Relaxed structures: P42/mnm TaO2(100) on C2/c Ba2ZnO3(010)

5 cells of TaO2(100) on 1 of Ba2ZnO3(010), with [01-1] along [100]; the film is strained by +4.3% and −1.2% in the plane and −2.4% along its normal. The learned potential PET-MAD placed the film on the substrate, for up to three pairs of terminations. DFT then relaxed up to 6 Å on each side of the interface, with the rest of the substrate held and the rest of the film rigid, and the same atoms of each slab alone.

The strained slab of P42/mnm TaO2(100) alone (50 O and 25 Ta atoms), relaxed in r2SCAN+rVV10:
75
Lattice="5.8028 0 0 0.759 12.5339 0 0 0 25.6" pbc="T T F"
O 4.898 2.569 6.644
O 1.502 7.545 6.703
O 2.875 0.392 7.025
O 2.304 10.427 7.038
O 5.254 5.537 7.063
Ta 5.343 3.861 8.011
Ta 4.16 1.49 8.051
Ta 2.15 8.731 8.06
Ta 0.786 6.479 8.154
Ta 3.336 11.484 8.173
O 1.244 4.597 8.9
O 3.839 9.629 8.942
O 5.139 12.116 8.947
O 5.818 2.042 9.006
O 2.596 7.014 9.008
O 2.793 2.106 9.309
O 0.9 9.629 9.275
O 4.123 4.59 9.364
O 5.291 7.18 9.414
O 2.138 12.215 9.422
Ta 2.478 3.881 10.415
Ta 5.115 8.997 10.448
Ta 6.337 11.326 10.448
Ta 1.204 1.513 10.504
Ta 3.72 6.281 10.489
O 5.379 0.666 11.469
O 0.831 3.193 11.517
O 2.123 5.652 11.513
O 3.479 8.121 11.458
O 4.736 10.696 11.526
O 2.453 0.625 11.766
O 3.738 3.157 11.811
O 5.074 5.662 11.789
O 0.553 8.185 11.782
O 1.865 10.68 11.776
Ta 4.04 1.392 12.862
Ta 5.352 3.899 12.862
Ta 0.862 6.406 12.862
Ta 2.174 8.913 12.862
Ta 3.486 11.419 12.862
O 5.633 2.144 13.979
O 1.143 4.651 13.979
O 2.455 7.157 13.979
O 3.768 9.664 13.979
O 5.08 12.171 13.979
O 2.776 2.12 14.256
O 4.089 4.626 14.256
O 5.401 7.133 14.256
O 0.911 9.64 14.256
O 2.223 12.147 14.256
Ta 1.12 1.402 15.262
Ta 2.432 3.909 15.262
Ta 3.745 6.416 15.262
Ta 5.057 8.922 15.262
Ta 6.369 11.429 15.262
O 5.327 0.649 16.416
O 0.837 3.155 16.416
O 2.149 5.662 16.416
O 3.462 8.169 16.416
O 4.774 10.676 16.416
O 2.306 0.726 16.801
O 3.618 3.233 16.801
O 4.93 5.74 16.801
O 6.243 8.247 16.801
O 1.752 10.753 16.801
Ta 4.045 1.401 17.607
Ta 5.357 3.908 17.607
Ta 0.866 6.415 17.607
Ta 2.179 8.921 17.607
Ta 3.491 11.428 17.607
O 3.655 0.01 18.899
O 4.968 2.517 18.899
O 0.477 5.024 18.899
O 1.789 7.531 18.899
O 3.102 10.037 18.899
